Relaxed structures: P21/c SrNb2O6(011) on P21/c Ba2TiO4(001)

1 cell of SrNb2O6(011) on 2 of Ba2TiO4(001), with [100] along [010]; the film is strained by −0.4% and −1.3% in the plane and +0.8% along its normal. The learned potential PET-MAD placed the film on the substrate, for up to three pairs of terminations. DFT then relaxed up to 6 Å on each side of the interface, with the rest of the substrate held and the rest of the film rigid, and the same atoms of each slab alone.

The interface (32 Ba, 32 Nb, 160 O, 16 Sr and 16 Ti atoms), relaxed in r2SCAN+rVV10:
256
Lattice="0 7.6536 0 -12.191 0 0 0 0 53.76" pbc="T T F"
Ba -12.12 3.525 6.811
Ba -6.025 3.525 6.811
O -7.677 1.701 7.219
O -1.581 1.701 7.219
O -10.683 1.336 7.331
O -4.588 1.336 7.331
O -9.591 3.996 7.83
O -3.496 3.996 7.83
O -6.742 5.918 7.896
O -0.647 5.918 7.896
Ti -9.234 2.198 7.951
Ti -3.138 2.198 7.951
Ba -9.338 6.546 8.022
Ba -3.242 6.546 8.022
Ba -6.311 1.068 9.487
Ba -0.216 1.068 9.487
O -12.187 3.618 9.492
O -6.091 3.618 9.492
O -9.06 1.499 9.648
O -2.964 1.499 9.648
Ti -6.415 5.392 9.579
Ti -0.319 5.392 9.579
O -11.006 6.275 10.147
O -4.91 6.275 10.147
O -7.853 5.856 10.609
O -1.757 5.856 10.609
Ba -9.692 3.822 10.874
Ba -3.596 3.822 10.874
Ba -9.459 0.004 11.947
Ba -3.363 0.004 11.947
O -11.251 2.032 12.069
O -5.156 2.032 12.069
O -8.1 2.486 12.573
O -2.005 2.486 12.573
Ti -6.568 1.687 13.16
Ti -0.472 1.687 13.16
Ba -6.735 5.032 13.234
Ba -0.639 5.032 13.234
O -10.148 5.209 13.255
O -4.052 5.209 13.255
O -6.846 7.57 13.316
O -0.75 7.57 13.316
O -9.563 0.083 14.737
O -3.468 0.083 14.737
O -6.261 2.444 14.798
O -0.166 2.444 14.798
Ba -9.674 2.622 14.819
Ba -3.579 2.622 14.819
Ti -9.841 5.966 14.893
Ti -3.746 5.966 14.893
O -8.309 5.168 15.48
O -2.213 5.168 15.48
O -11.253 5.622 15.985
O -5.158 5.622 15.985
Ba -6.951 7.65 16.106
Ba -0.855 7.65 16.106
Ba -6.724 3.823 17.186
Ba -0.628 3.823 17.186
O -8.517 1.795 17.308
O -2.421 1.795 17.308
O -11.461 1.341 17.813
O -5.365 1.341 17.813
Ti -9.928 2.139 18.399
Ti -3.833 2.139 18.399
O -7.413 6.271 18.494
O -1.317 6.271 18.494
Ba -10.095 6.448 18.473
Ba -4 6.448 18.473
O -10.206 3.91 18.555
O -4.111 3.91 18.555
O -9.622 1.383 20.037
O -3.527 1.383 20.037
O -6.828 3.744 19.976
O -0.733 3.744 19.976
Ba -6.939 1.205 20.058
Ba -0.844 1.205 20.058
Ti -7.106 5.514 20.132
Ti -1.011 5.514 20.132
O -11.67 6.312 20.719
O -5.574 6.312 20.719
O -8.518 5.859 21.224
O -2.423 5.859 21.224
Ba -10.311 3.83 21.346
Ba -4.216 3.83 21.346
Ba -10.033 0.019 22.41
Ba -4.027 0.017 22.507
O -11.85 2.054 22.771
O -5.77 2.232 22.846
O -8.73 2.503 23.042
O -2.593 2.416 23.12
Ba -1.23 5.005 23.508
O -7.379 7.539 23.476
Ba -7.133 5.021 23.623
O -4.441 5.358 23.582
Ti -7.267 1.643 23.719
Ti -1.111 1.617 23.814
O -10.751 5.33 23.817
O -1.472 7.523 23.94
O -9.948 0.219 25.185
Ba -4.324 2.536 25.245
Ba -10.348 2.748 25.163
Ti -4.209 5.722 25.371
Ti -10.243 6.127 25.377
O -7.142 2.115 25.482
O -0.791 2.258 25.5
O -2.566 4.87 25.538
O -4.285 7.533 25.513
O -8.716 5.263 25.792
O -5.736 4.906 25.917
O -11.482 5.76 26.719
Ba -7.108 7.466 26.885
Ba -1.724 7.547 26.872
Sr -7.467 3.803 27.349
Sr -1.474 3.788 27.489
O -3.354 2.119 27.696
O -3.476 5.521 27.77
O -11.117 3.565 28.081
O -6.208 1.991 28.458
O -6.283 5.516 28.609
Nb -10.846 5.666 28.638
O -10.678 7.608 28.622
O -0.655 1.601 28.822
O -8.906 2.109 28.781
O -9.015 5.364 28.822
O -0.807 5.869 28.803
Nb -10.774 1.895 28.943
Nb -4.449 1.877 29.152
Nb -4.475 5.638 29.243
O -4.506 7.606 29.158
O -7.705 7.561 29.701
O -4.379 3.745 29.823
Nb -7.455 1.73 30.284
Nb -7.487 5.678 30.318
O -1.237 3.734 30.438
O -7.464 3.734 30.45
O -11.195 5.436 30.525
O -3.005 1.521 30.657
Nb -1.205 1.835 30.668
O -11.069 2.074 30.736
Nb -1.156 5.739 30.666
O -3.006 5.971 30.688
O -5.739 1.611 31.012
O -5.797 5.899 31.105
O -0.691 7.582 31.084
O -8.415 1.461 31.89
O -8.495 6.003 31.902
Sr -10.51 7.539 31.96
Sr -5.138 3.743 32.257
Sr -4.301 7.572 32.257
O -0.897 2.186 32.65
Sr -11.029 3.783 32.596
O -0.881 5.307 32.67
O -8.655 3.751 33.398
O -3.725 2.094 33.544
O -3.719 5.386 33.553
O -10.339 1.559 33.813
O -10.341 5.922 33.818
Nb -8.225 1.993 33.873
Nb -8.195 5.737 33.9
O -2.09 7.574 33.855
O -6.367 2.245 34.017
O -6.368 5.277 33.982
Nb -1.943 1.979 34.215
Nb -1.944 5.728 34.187
O -8.024 7.579 34.179
O -5.035 7.568 34.714
O -1.818 3.748 34.833
Nb -4.904 1.682 35.332
O -11.011 3.737 35.361
Nb -4.897 5.588 35.361
O -0.481 1.417 35.53
Nb -10.842 5.577 35.643
O -0.481 6.038 35.566
Nb -10.812 1.669 35.67
O -8.702 2.097 35.732
O -4.755 3.741 35.688
O -8.7 5.393 35.726
O -3.124 1.567 36.002
O -3.13 5.929 36
O -10.387 7.564 36.147
O -5.887 1.439 36.923
O -5.903 6.03 36.904
Sr -7.979 7.578 36.92
Sr -2.635 3.747 37.284
Sr -1.714 7.585 37.288
O -10.655 2.237 37.645
Sr -8.562 3.752 37.645
O -10.638 5.299 37.664
O -6.156 3.765 38.421
O -1.226 2.108 38.567
O -1.22 5.4 38.576
O -7.841 1.573 38.836
O -7.842 5.936 38.841
Nb -5.727 2.007 38.896
Nb -5.697 5.751 38.923
O -11.783 7.588 38.878
O -3.869 2.259 39.04
O -3.869 5.29 39.005
Nb -11.635 1.993 39.237
Nb -11.637 5.742 39.21
O -5.525 7.593 39.202
O -2.536 7.582 39.737
O -11.511 3.761 39.856
Nb -2.405 1.696 40.355
O -8.512 3.751 40.383
Nb -2.398 5.602 40.383
O -10.173 1.431 40.553
O -10.173 6.052 40.589
Nb -8.313 1.683 40.693
O -2.256 3.755 40.711
O -6.202 5.407 40.749
Nb -8.344 5.591 40.666
O -6.204 2.111 40.755
O -0.625 1.58 41.025
O -0.631 5.943 41.023
O -7.889 7.578 41.169
O -3.456 1.506 41.922
O -3.454 6.019 41.918
Sr -5.512 7.579 41.919
Sr -0.015 3.771 42.35
Sr -11.431 7.593 42.367
Sr -6.077 3.753 42.578
O -8.084 2.184 42.653
O -8.072 5.36 42.66
O -10.747 2.083 43.51
O -3.675 3.769 43.505
O -10.742 5.461 43.516
O -5.466 1.601 43.877
Nb -3.109 1.92 43.876
O -1.313 2.156 43.928
O -1.316 5.389 43.93
Nb -3.11 5.641 43.875
O -5.468 5.889 43.878
O -3.098 7.597 44.1
O -8.998 7.602 44.209
Nb -9.076 1.95 44.273
Nb -9.072 5.613 44.277
O -8.746 3.776 44.763
O -0.001 7.599 44.809
O -12.039 3.773 45.405
Nb -12.044 1.834 45.514
Nb -12.04 5.706 45.517
Nb -5.676 1.773 45.671
O -3.638 2.008 45.726
O -3.642 5.545 45.734
Nb -5.678 5.687 45.67
O -7.522 1.573 45.83
O -7.511 5.985 45.846
O -5.771 3.758 45.938
O -10.238 1.651 46.059
O -10.233 5.895 46.063
O -5.327 7.602 46.46
Sr -2.636 7.599 46.699
O -0.838 1.535 46.957
O -0.833 6.011 46.96
Sr -8.889 7.603 46.953

The strained slab of P21/c SrNb2O6(011) alone (32 Nb, 96 O and 16 Sr atoms), relaxed in r2SCAN+rVV10:
144
Lattice="0 7.6536 0 -12.191 0 0 0 0 33.6" pbc="T T F"
O -3.504 2.15 7.134
Sr -7.643 3.743 7.13
O -3.504 5.345 7.135
Sr -1.702 3.746 7.366
O -11.199 3.745 7.609
O -6.306 2.039 8.029
O -6.308 5.45 8.027
O -10.764 7.581 8.092
O -0.703 1.681 8.338
O -9.019 2.134 8.291
O -9.025 5.349 8.285
O -0.701 5.807 8.335
Nb -10.862 1.894 8.394
Nb -10.862 5.641 8.395
Nb -4.491 1.859 8.581
Nb -4.493 5.64 8.579
O -4.504 7.573 8.688
O -4.338 3.747 9.283
O -7.806 7.569 9.307
Nb -7.459 1.743 9.803
Nb -7.463 5.737 9.799
O -7.526 3.742 9.887
O -1.229 3.747 9.969
O -3.02 1.542 10.15
Nb -1.222 1.766 10.196
O -11.078 2.057 10.19
O -11.078 5.463 10.19
Nb -1.222 5.703 10.198
O -3.019 5.949 10.152
O -5.78 1.611 10.565
O -5.786 5.882 10.56
O -0.677 7.574 10.586
O -8.443 1.504 11.429
O -8.459 5.984 11.421
Sr -10.452 7.586 11.506
Sr -5.106 3.751 11.718
Sr -4.333 7.573 11.732
Sr -11.02 3.76 12.145
O -0.895 2.191 12.157
O -0.892 5.318 12.164
O -8.65 3.764 12.912
O -3.72 2.107 13.059
O -3.714 5.399 13.068
O -10.335 1.572 13.327
O -10.336 5.935 13.332
Nb -8.221 2.006 13.387
Nb -8.19 5.75 13.414
O -2.086 7.587 13.369
O -6.363 2.257 13.531
O -6.363 5.289 13.496
Nb -1.938 1.991 13.729
Nb -1.94 5.74 13.701
O -8.02 7.591 13.693
O -5.03 7.581 14.228
O -1.814 3.76 14.347
Nb -4.899 1.695 14.846
O -11.006 3.749 14.875
Nb -4.893 5.6 14.875
O -0.476 1.43 15.044
O -0.477 6.051 15.08
Nb -10.807 1.681 15.184
O -8.698 2.109 15.246
O -4.75 3.754 15.203
O -8.696 5.405 15.241
Nb -10.838 5.59 15.157
O -3.12 1.579 15.516
O -3.125 5.942 15.514
O -10.383 7.577 15.661
O -5.882 1.452 16.437
O -5.899 6.043 16.418
Sr -7.974 7.59 16.434
Sr -2.63 3.76 16.798
Sr -1.709 7.598 16.802
O -10.651 2.249 17.159
Sr -8.557 3.764 17.159
O -10.633 5.312 17.178
O -6.151 3.778 17.935
O -1.221 2.12 18.081
O -1.216 5.413 18.091
O -7.836 1.586 18.35
Nb -5.722 2.019 18.41
Nb -5.692 5.764 18.437
O -7.837 5.949 18.355
O -11.778 7.601 18.392
O -3.865 5.303 18.519
O -3.864 2.271 18.554
Nb -11.632 5.754 18.724
O -5.521 7.605 18.716
Nb -11.631 2.005 18.752
O -2.532 7.595 19.251
O -11.506 3.774 19.37
Nb -2.401 1.709 19.869
O -8.508 3.763 19.898
Nb -2.394 5.614 19.898
O -10.168 1.444 20.067
O -10.169 6.064 20.103
Nb -8.309 1.695 20.207
O -2.252 3.768 20.226
Nb -8.339 5.603 20.18
O -6.199 2.123 20.269
O -6.197 5.419 20.264
O -0.621 1.593 20.539
O -0.626 5.956 20.537
O -7.884 7.591 20.684
O -3.452 1.518 21.436
O -3.449 6.032 21.432
Sr -5.507 7.591 21.434
Sr -0.01 3.783 21.864
Sr -11.426 7.605 21.882
Sr -6.072 3.766 22.092
O -8.079 2.196 22.167
O -8.067 5.373 22.174
O -10.743 2.096 23.024
O -3.671 3.781 23.02
O -10.737 5.473 23.03
O -5.462 1.614 23.391
Nb -3.104 1.933 23.39
O -1.309 2.168 23.443
O -1.311 5.401 23.445
Nb -3.105 5.653 23.389
O -5.464 5.901 23.393
O -3.093 7.609 23.614
O -8.994 7.615 23.723
Nb -9.071 1.962 23.788
Nb -9.068 5.625 23.791
O -8.741 3.789 24.277
O -12.187 7.612 24.323
O -12.034 3.785 24.92
Nb -12.04 1.847 25.028
Nb -12.036 5.718 25.031
Nb -5.672 1.785 25.185
O -3.634 2.021 25.24
O -3.637 5.557 25.248
Nb -5.674 5.699 25.184
O -7.517 1.586 25.344
O -7.507 5.997 25.36
O -5.766 3.771 25.452
O -10.233 1.663 25.573
O -10.228 5.908 25.577
O -5.322 7.614 25.974
Sr -2.632 7.612 26.213
O -0.834 1.548 26.472
O -0.829 6.024 26.475
Sr -8.885 7.616 26.467

The interface (32 Ba, 32 Nb, 160 O, 16 Sr and 16 Ti atoms), relaxed in r2SCAN+rVV10:
256
Lattice="0 7.6536 0 -12.191 0 0 0 0 53.76" pbc="T T F"
Ba -12.12 3.525 6.694
Ba -6.025 3.525 6.694
O -7.677 1.701 7.102
O -1.581 1.701 7.102
O -10.683 1.336 7.214
O -4.588 1.336 7.214
O -9.591 3.996 7.713
O -3.496 3.996 7.713
Ti -9.234 2.198 7.834
Ti -3.138 2.198 7.834
O -6.742 5.918 7.779
O -0.647 5.918 7.779
Ba -9.338 6.546 7.905
Ba -3.242 6.546 7.905
Ba -6.311 1.068 9.371
Ba -0.216 1.068 9.371
O -12.187 3.618 9.376
O -6.091 3.618 9.376
O -9.06 1.499 9.532
O -2.964 1.499 9.532
Ti -6.415 5.392 9.462
Ti -0.319 5.392 9.462
O -11.006 6.275 10.03
O -4.91 6.275 10.03
O -7.853 5.856 10.492
O -1.757 5.856 10.492
Ba -9.692 3.822 10.757
Ba -3.596 3.822 10.757
Ba -9.459 0.004 11.83
Ba -3.363 0.004 11.83
O -11.251 2.032 11.952
O -5.156 2.032 11.952
O -8.1 2.486 12.457
O -2.005 2.486 12.457
Ti -6.568 1.687 13.043
Ti -0.472 1.687 13.043
Ba -6.735 5.032 13.117
Ba -0.639 5.032 13.117
O -10.148 5.209 13.138
O -4.052 5.209 13.138
O -6.846 7.57 13.2
O -0.75 7.57 13.2
O -9.563 0.083 14.62
O -3.468 0.083 14.62
O -6.261 2.444 14.681
O -0.166 2.444 14.681
Ba -9.674 2.622 14.702
Ba -3.579 2.622 14.702
Ti -9.841 5.966 14.776
Ti -3.746 5.966 14.776
O -8.309 5.168 15.363
O -2.213 5.168 15.363
O -11.253 5.622 15.868
O -5.158 5.622 15.868
Ba -6.951 7.65 15.99
Ba -0.855 7.65 15.99
Ba -6.724 3.823 17.069
Ba -0.628 3.823 17.069
O -8.517 1.795 17.191
O -2.421 1.795 17.191
O -11.461 1.341 17.696
O -5.365 1.341 17.696
Ti -9.928 2.139 18.283
Ti -3.833 2.139 18.283
O -10.206 3.91 18.439
O -4.111 3.91 18.439
O -7.413 6.271 18.378
O -1.317 6.271 18.378
Ba -10.095 6.448 18.357
Ba -4 6.448 18.357
Ba -6.939 1.205 19.942
Ba -0.844 1.205 19.942
O -9.622 1.383 19.921
O -3.527 1.383 19.921
O -6.828 3.744 19.859
O -0.733 3.744 19.859
Ti -7.106 5.514 20.015
Ti -1.011 5.514 20.015
O -11.67 6.312 20.602
O -5.574 6.312 20.602
O -8.518 5.859 21.107
O -2.423 5.859 21.107
Ba -10.311 3.83 21.229
Ba -4.216 3.83 21.229
Ba -10.032 0.057 22.218
Ba -4.057 0.09 22.241
O -12.018 1.84 22.382
O -7.229 0.111 22.727
O -5.592 2.422 22.942
O -2.561 2.741 23.023
O -8.582 2.711 23.132
Ba -7.194 5.24 23.544
O -10.942 5.4 23.453
Ti -7.133 1.671 23.581
Ti -1.138 1.823 23.652
Ba -1.399 5.258 23.682
O -4.427 5.81 23.823
O -1.888 0.228 24.135
O -10.393 0.219 24.845
Ti -10.553 6.11 25.075
Ba -4.249 2.17 25.245
O -0.611 2.603 25.243
Ba -10.125 2.713 25.23
O -6.828 1.497 25.367
O -9.01 5.173 25.442
Ti -4.328 5.495 25.59
O -2.944 4.384 25.83
O -5.763 4.486 25.856
O -12.126 5.83 25.976
Ba -0.923 0.464 26.773
O -4.094 6.987 26.755
Sr -1.092 4.354 27.372
Ba -7.666 5.015 27.531
Sr -7.117 1.215 27.733
O -9.061 2.738 27.776
O -9.019 7.281 27.843
O -4.521 1.403 28.198
O -11.849 2.742 28.59
Nb -4.12 6.932 28.716
O -11.819 7.129 28.741
O -3.99 4.982 28.75
O -6.201 6.798 28.832
O -2.292 2.749 29.021
O -6.223 3.3 28.985
O -2.304 7.235 29.028
Nb -4.166 3.034 29.083
O -10.036 4.968 29.113
Nb -10.11 3.029 29.262
Nb -10.015 6.987 29.314
O -1.034 4.946 29.85
O -9.891 1.18 29.993
Nb -0.785 6.724 30.416
Nb -0.838 2.953 30.473
O -6.812 1.201 30.56
O -8.453 6.541 30.643
O -8.55 3.45 30.722
Nb -6.622 6.958 30.744
O -4.52 7.176 30.669
O -0.752 1.124 30.801
Nb -6.754 3.185 30.848
O -4.455 2.858 30.876
O -11.281 3.314 31.101
O -6.211 5.012 31.181
O -11.251 6.621 31.184
O -1.808 3.441 32.022
O -1.772 6.529 32.046
Sr -3.829 5.065 32.066
Sr -10.698 1.16 32.386
Sr -9.812 4.998 32.366
Sr -4.369 1.157 32.733
O -6.444 2.724 32.783
O -6.443 7.269 32.769
O -2.004 1.184 33.524
O -9.259 2.819 33.679
O -9.265 7.18 33.67
O -3.69 3.355 33.944
O -3.689 6.646 33.939
Nb -1.545 3.17 34.026
O -7.631 5.007 33.981
Nb -1.575 7.079 33.999
O -11.908 2.709 34.108
O -11.908 7.331 34.143
Nb -7.485 3.16 34.313
O -1.374 5.012 34.304
Nb -7.483 7.065 34.34
O -10.575 5.001 34.84
O -7.359 1.18 34.959
O -4.361 1.169 35.486
Nb -10.438 3.02 35.486
Nb -10.445 6.768 35.458
O -6.022 3.471 35.692
O -6.021 6.504 35.656
O -10.296 1.174 35.814
Nb -4.192 3.01 35.768
Nb -4.161 6.755 35.796
O -2.05 2.825 35.852
O -2.052 7.183 35.858
O -8.67 3.362 36.126
O -8.665 6.653 36.127
O -3.737 4.997 36.272
O -11.444 3.463 37.03
Sr -1.328 5.01 37.046
O -11.427 6.526 37.049
Sr -8.175 1.18 37.409
Sr -7.255 5.018 37.413
Sr -1.912 1.184 37.771
O -3.987 2.732 37.79
O -4.005 7.323 37.771
O -11.697 1.198 38.547
O -6.761 2.833 38.702
O -6.767 7.194 38.693
Nb -11.237 3.184 39.048
O -1.191 3.369 38.967
O -5.132 5.021 39.004
O -1.19 6.66 38.962
Nb -11.267 7.093 39.021
O -9.41 2.723 39.131
O -9.409 7.345 39.166
Nb -4.986 3.174 39.336
O -11.066 5.026 39.327
Nb -4.985 7.079 39.363
O -8.077 5.015 39.863
O -4.86 1.194 39.982
O -1.862 1.183 40.509
Nb -7.939 3.034 40.509
Nb -7.946 6.782 40.481
O -3.523 3.485 40.715
O -3.523 6.518 40.679
O -7.797 1.188 40.837
Nb -1.693 3.023 40.791
Nb -1.663 6.769 40.818
O -11.742 2.839 40.875
O -11.744 7.197 40.88
O -6.172 3.376 41.148
O -6.166 6.667 41.15
O -1.238 5.011 41.295
Sr -11.03 5.015 42.038
O -8.974 3.449 42.056
O -8.97 6.587 42.063
Sr -5.568 1.202 42.444
Sr -4.749 5.024 42.457
Sr -11.62 1.191 42.702
O -1.444 2.755 42.784
O -1.457 7.304 42.77
O -9.238 1.2 43.63
O -4.155 2.882 43.647
O -4.162 7.175 43.639
Nb -8.665 3.071 44.04
O -10.996 3.335 43.993
O -10.996 6.701 43.991
Nb -8.671 7.03 44.041
O -6.87 2.713 44.134
O -2.453 5.032 44.056
O -6.871 7.346 44.138
O -8.591 5.025 44.25
Nb -2.46 3.129 44.369
Nb -2.464 6.966 44.362
O -2.22 1.2 44.901
O -5.558 5.029 44.881
Nb -5.422 3.18 45.618
Nb -5.424 6.876 45.621
O -5.228 1.202 45.805
Nb -11.292 3.158 45.785
O -0.926 3.356 45.823
O -0.931 6.693 45.814
Nb -11.297 6.866 45.782
O -9.212 2.953 45.863
O -9.213 7.099 45.862
O -11.372 1.192 46.111
O -3.6 3.317 46.165
O -3.603 6.741 46.162
O -10.912 5.024 46.53
Sr -8.258 5.028 46.852
Sr -3.058 1.201 47.076
O -6.407 3.48 47.062
O -6.411 6.579 47.064

The strained slab of P21/c SrNb2O6(011) alone (32 Nb, 96 O and 16 Sr atoms), relaxed in r2SCAN+rVV10:
144
Lattice="0 7.6536 0 -12.191 0 0 0 0 33.6" pbc="T T F"
O -9.118 2.786 7.142
O -9.116 7.203 7.142
Sr -1.281 4.996 7.166
Sr -7.32 1.169 7.371
O -4.579 1.169 7.616
O -4.079 4.996 7.809
O -11.95 3.184 8.019
O -11.946 6.801 8.022
O -2.387 2.91 8.255
Nb -4.237 3.035 8.327
O -6.273 3.261 8.313
O -6.271 6.728 8.312
Nb -4.233 6.967 8.327
O -2.384 7.075 8.256
Nb -10.12 3.072 8.579
Nb -10.117 6.918 8.579
O -9.991 4.994 8.792
O -10.06 1.168 9.222
O -1.287 4.992 9.455
Nb -0.863 3.082 9.816
Nb -0.856 6.892 9.822
O -6.737 1.169 9.932
O -0.97 1.162 9.983
O -4.435 2.909 10.132
O -8.589 6.704 10.147
O -4.433 7.093 10.132
Nb -6.782 3.129 10.178
O -8.591 3.284 10.151
Nb -6.781 6.851 10.174
O -11.372 3.262 10.563
O -6.261 4.996 10.571
O -11.364 6.726 10.569
O -1.844 3.386 11.437
O -1.827 6.589 11.447
Sr -3.802 5.004 11.504
Sr -10.627 1.173 11.736
Sr -9.886 4.993 11.706
Sr -4.369 1.18 12.121
O -6.445 2.738 12.149
O -6.449 7.266 12.142
O -2.005 1.183 12.91
O -9.26 2.818 13.065
O -9.266 7.179 13.056
O -3.691 3.354 13.33
O -3.69 6.644 13.325
Nb -1.546 3.169 13.412
O -7.632 5.006 13.367
Nb -1.576 7.078 13.385
O -11.909 2.708 13.494
O -11.909 7.33 13.529
Nb -7.486 3.159 13.699
O -1.375 5.011 13.691
Nb -7.484 7.064 13.726
O -10.576 5 14.226
O -7.36 1.179 14.345
Nb -10.446 6.767 14.844
O -4.362 1.168 14.873
Nb -10.439 3.019 14.872
O -6.022 6.503 15.042
O -6.023 3.47 15.078
O -10.297 1.173 15.2
O -2.051 2.824 15.238
Nb -4.193 3.009 15.155
Nb -4.162 6.754 15.182
O -2.053 7.182 15.244
O -8.671 3.361 15.511
O -8.666 6.652 15.514
O -3.738 4.996 15.658
O -11.445 3.462 16.416
Sr -1.329 5.009 16.432
O -11.428 6.524 16.435
Sr -8.176 1.179 16.795
Sr -7.256 5.017 16.799
Sr -1.913 1.183 17.157
O -3.989 2.731 17.176
O -4.006 7.322 17.157
O -11.698 1.197 17.933
O -6.762 2.832 18.088
O -6.768 7.193 18.079
O -1.191 6.658 18.348
Nb -11.238 3.183 18.434
O -1.192 3.368 18.352
O -5.133 5.02 18.39
Nb -11.268 7.092 18.407
O -9.411 2.722 18.517
O -9.41 7.344 18.552
Nb -4.987 3.173 18.722
O -11.067 5.024 18.713
Nb -4.986 7.078 18.749
O -8.078 5.014 19.249
O -4.861 1.193 19.368
O -1.863 1.182 19.895
Nb -7.94 3.033 19.895
Nb -7.947 6.781 19.867
O -3.524 3.483 20.101
O -3.524 6.516 20.065
O -7.798 1.187 20.223
Nb -1.694 3.022 20.177
Nb -1.664 6.768 20.204
O -11.743 2.838 20.261
O -11.745 7.196 20.267
O -6.173 3.375 20.534
O -6.167 6.665 20.536
O -1.239 5.01 20.681
O -8.975 3.448 21.442
Sr -11.031 5.014 21.424
O -8.971 6.586 21.449
Sr -5.569 1.2 21.83
Sr -4.75 5.023 21.843
Sr -11.622 1.19 22.087
O -1.445 2.753 22.17
O -1.458 7.303 22.156
O -9.239 1.199 23.016
O -4.156 2.881 23.033
O -4.163 7.174 23.025
Nb -8.666 3.07 23.427
O -10.997 3.334 23.379
O -2.454 5.031 23.442
O -10.997 6.7 23.377
Nb -8.672 7.029 23.427
O -6.871 2.712 23.52
O -6.872 7.345 23.524
O -8.593 5.024 23.636
Nb -2.465 6.965 23.748
Nb -2.461 3.128 23.755
O -2.222 1.199 24.287
O -5.559 5.028 24.267
Nb -5.423 3.179 25.004
Nb -5.425 6.875 25.007
O -5.229 1.201 25.191
O -9.213 2.952 25.249
Nb -11.293 3.157 25.171
O -0.927 3.355 25.209
O -0.932 6.692 25.2
Nb -11.298 6.865 25.168
O -9.214 7.098 25.248
O -11.373 1.191 25.497
O -3.604 6.74 25.548
O -3.601 3.316 25.551
O -10.913 5.023 25.916
Sr -8.259 5.027 26.238
O -6.408 3.479 26.448
O -6.413 6.578 26.45
Sr -3.059 1.2 26.462
